Relaxed structures from a DFT study of the etch step *WI2 + *I → WI3(g) (the W is an adatom, and takes I from the terrace) on W(110) with 0.9 I per nm² on its terrace

They can include metastable forms and reference structures, such as a clean host or a free molecule. Learned potentials proposed many of the starting structures, and made any amorphous part.

A slab (3 I and 65 W atoms), relaxed in r2SCAN+rVV10 with the first 32 atoms held:
68
Lattice="10.9511 0 0 -3.6504 10.3248 0 0 0 22.5" pbc="T T F"
W 0.913 1.291 6
W 3.65 1.291 6
W 6.388 1.291 6
W 9.126 1.291 6
W 0 3.872 6
W 2.738 3.872 6
W 5.475 3.872 6
W 8.213 3.872 6
W -0.913 6.453 6
W 1.825 6.453 6
W 4.563 6.453 6
W 7.301 6.453 6
W -1.825 9.034 6
W 0.913 9.034 6
W 3.65 9.034 6
W 6.388 9.034 6
W 0 0 8.235
W 2.738 0 8.235
W 5.476 0 8.235
W 8.213 0 8.235
W -0.913 2.581 8.235
W 1.825 2.581 8.235
W 4.563 2.581 8.235
W 7.301 2.581 8.235
W -1.825 5.162 8.235
W 0.913 5.162 8.235
W 3.65 5.162 8.235
W 6.388 5.162 8.235
W -2.738 7.744 8.235
W 0 7.744 8.235
W 2.738 7.744 8.235
W 5.475 7.744 8.235
W 7.321 6.476 10.449
W 0.899 1.297 10.487
W 3.639 1.275 10.466
W 6.374 1.292 10.481
W 9.102 1.289 10.468
W -0.002 3.872 10.483
W 2.731 3.853 10.482
W 5.465 3.867 10.47
W 8.218 3.878 10.48
W -0.901 6.448 10.475
W 1.838 6.462 10.467
W 4.58 6.461 10.48
W -1.822 9.039 10.476
W 0.919 9.018 10.473
W 3.649 9.032 10.494
W 6.39 9.045 10.478
W 8.237 0.008 12.623
W 0.894 5.184 12.643
W 6.442 5.173 12.645
W -2.73 7.733 12.617
W 0 7.739 12.64
W -0.931 10.322 12.621
W 7.301 10.314 12.636
W 1.833 2.533 12.681
W 4.513 2.591 12.7
W 7.306 2.61 12.704
W 9.988 2.567 12.664
W -1.835 5.192 12.665
W 3.643 5.158 12.69
W 5.49 7.747 12.686
W 2.708 7.758 12.68
W 1.83 10.313 12.669
W 5.17 4.227 14.565
I 0.407 3.576 14.941
I 5.962 1.564 15.09
I 4.096 6.865 15.118

A slab (3 I and 65 W atoms), relaxed in r2SCAN+rVV10 with the first 32 atoms held:
68
Lattice="10.9511 0 0 -3.6504 10.3248 0 0 0 22.5" pbc="T T F"
W 0.913 1.291 6
W 3.65 1.291 6
W 6.388 1.291 6
W 9.126 1.291 6
W 0 3.872 6
W 2.738 3.872 6
W 5.475 3.872 6
W 8.213 3.872 6
W -0.913 6.453 6
W 1.825 6.453 6
W 4.563 6.453 6
W 7.301 6.453 6
W -1.825 9.034 6
W 0.913 9.034 6
W 3.65 9.034 6
W 6.388 9.034 6
W 0 0 8.235
W 2.738 0 8.235
W 5.476 0 8.235
W 8.213 0 8.235
W -0.913 2.581 8.235
W 1.825 2.581 8.235
W 4.563 2.581 8.235
W 7.301 2.581 8.235
W -1.825 5.162 8.235
W 0.913 5.162 8.235
W 3.65 5.162 8.235
W 6.388 5.162 8.235
W -2.738 7.744 8.235
W 0 7.744 8.235
W 2.738 7.744 8.235
W 5.475 7.744 8.235
W 3.636 1.264 10.449
W 0.903 1.285 10.478
W 6.384 1.284 10.48
W 9.12 1.314 10.468
W 0.002 3.874 10.493
W 2.736 3.853 10.48
W 5.477 3.884 10.47
W 8.207 3.885 10.481
W 1.821 6.438 10.467
W -0.895 6.453 10.473
W 4.578 6.466 10.482
W 7.311 6.469 10.466
W -1.829 9.03 10.476
W 0.921 9.025 10.475
W 3.65 9.036 10.483
W 6.378 9.045 10.487
W 0.01 0.004 12.636
W 4.571 2.527 12.645
W 10.039 2.557 12.623
W 0.004 7.745 12.64
W -2.742 7.762 12.621
W 2.711 7.754 12.644
W -0.9 10.321 12.617
W 5.445 -0.001 12.665
W 8.21 0.053 12.664
W 1.827 2.566 12.686
W 7.275 2.567 12.704
W -1.813 5.162 12.669
W 0.89 5.186 12.68
W 3.652 5.171 12.69
W 6.363 5.206 12.7
W 5.523 7.752 12.681
W 5.039 4.041 14.565
I 4.063 8.75 14.942
I 2.194 4.175 15.118
I 7.814 4.184 15.09

A slab (3 I and 65 W atoms), relaxed in r2SCAN+rVV10 with the first 32 atoms held:
68
Lattice="10.9511 0 0 -3.6504 10.3248 0 0 0 22.5" pbc="T T F"
W 0.913 1.291 6
W 3.65 1.291 6
W 6.388 1.291 6
W 9.126 1.291 6
W 0 3.872 6
W 2.738 3.872 6
W 5.475 3.872 6
W 8.213 3.872 6
W -0.913 6.453 6
W 1.825 6.453 6
W 4.563 6.453 6
W 7.301 6.453 6
W -1.825 9.034 6
W 0.913 9.034 6
W 3.65 9.034 6
W 6.388 9.034 6
W 0 0 8.235
W 2.738 0 8.235
W 5.476 0 8.235
W 8.213 0 8.235
W -0.913 2.581 8.235
W 1.825 2.581 8.235
W 4.563 2.581 8.235
W 7.301 2.581 8.235
W -1.825 5.162 8.235
W 0.913 5.162 8.235
W 3.65 5.162 8.235
W 6.388 5.162 8.235
W -2.738 7.744 8.235
W 0 7.744 8.235
W 2.738 7.744 8.235
W 5.475 7.744 8.235
W 2.718 3.848 10.448
W 0.905 1.293 10.49
W 3.653 1.285 10.464
W 6.39 1.289 10.479
W 9.124 1.295 10.485
W -0.007 3.88 10.466
W 5.469 3.867 10.477
W 8.207 3.879 10.484
W 1.822 6.439 10.479
W -0.913 6.458 10.488
W 4.566 6.461 10.474
W 7.297 6.462 10.477
W -1.815 9.038 10.473
W 0.915 9.029 10.479
W 3.66 9.037 10.461
W 6.404 9.05 10.467
W 2.743 0.002 12.636
W 5.471 0.028 12.632
W 1.848 2.583 12.607
W 7.266 2.626 12.649
W 3.648 5.11 12.643
W 9.12 5.138 12.622
W 8.183 0.031 12.657
W 4.575 2.559 12.653
W 10.028 2.604 12.659
W 0.92 5.147 12.669
W 6.368 5.154 12.721
W -2.731 7.737 12.673
W -0.018 7.772 12.683
W 2.743 7.776 12.7
W 5.45 7.77 12.675
W -3.606 10.312 12.657
W 4.123 6.626 14.553
I 9.632 0.925 14.968
I 1.276 6.766 15.125
I 6.883 6.791 15.107

A slab (3 I and 65 W atoms), relaxed in r2SCAN+rVV10 with the first 32 atoms held:
68
Lattice="10.9511 0 0 -3.6504 10.3248 0 0 0 25" pbc="T T F"
W 0.913 1.291 6
W 3.65 1.291 6
W 6.388 1.291 6
W 9.126 1.291 6
W 0 3.872 6
W 2.738 3.872 6
W 5.475 3.872 6
W 8.213 3.872 6
W -0.913 6.453 6
W 1.825 6.453 6
W 4.563 6.453 6
W 7.301 6.453 6
W -1.825 9.034 6
W 0.913 9.034 6
W 3.65 9.034 6
W 6.388 9.034 6
W 0 0 8.235
W 2.738 0 8.235
W 5.476 0 8.235
W 8.213 0 8.235
W -0.913 2.581 8.235
W 1.825 2.581 8.235
W 4.563 2.581 8.235
W 7.301 2.581 8.235
W -1.825 5.162 8.235
W 0.913 5.162 8.235
W 3.65 5.162 8.235
W 6.388 5.162 8.235
W -2.738 7.744 8.235
W 0 7.744 8.235
W 2.738 7.744 8.235
W 5.475 7.744 8.235
W 7.321 6.476 10.449
W 0.899 1.296 10.487
W 3.639 1.275 10.466
W 6.375 1.292 10.482
W 9.102 1.289 10.468
W -0.002 3.871 10.483
W 2.731 3.852 10.482
W 5.465 3.867 10.47
W 8.218 3.878 10.48
W -0.9 6.448 10.475
W 1.838 6.462 10.467
W 4.58 6.461 10.48
W -1.822 9.039 10.476
W 0.919 9.018 10.473
W 3.65 9.032 10.494
W 6.391 9.045 10.478
W 8.237 0.009 12.623
W 0.894 5.184 12.644
W 6.443 5.173 12.645
W -2.729 7.733 12.617
W 0.001 7.738 12.64
W -0.931 10.322 12.621
W 7.301 10.314 12.635
W 1.833 2.533 12.681
W 4.513 2.59 12.7
W 7.306 2.611 12.704
W 9.988 2.567 12.663
W -1.834 5.191 12.665
W 3.644 5.159 12.69
W 5.49 7.748 12.685
W 2.708 7.758 12.681
W 1.83 10.313 12.669
W 5.17 4.226 14.565
I 0.407 3.574 14.941
I 5.965 1.564 15.09
I 4.096 6.864 15.119

A molecule (3 I and 1 W atoms, net moment 3 μB), relaxed in r2SCAN+rVV10:
4
pbc="F F F"
W 0.001 0 0
I 2.146 -1.418 -0.172
I 0.136 2.569 -0.155
I -2.283 -1.151 0.328
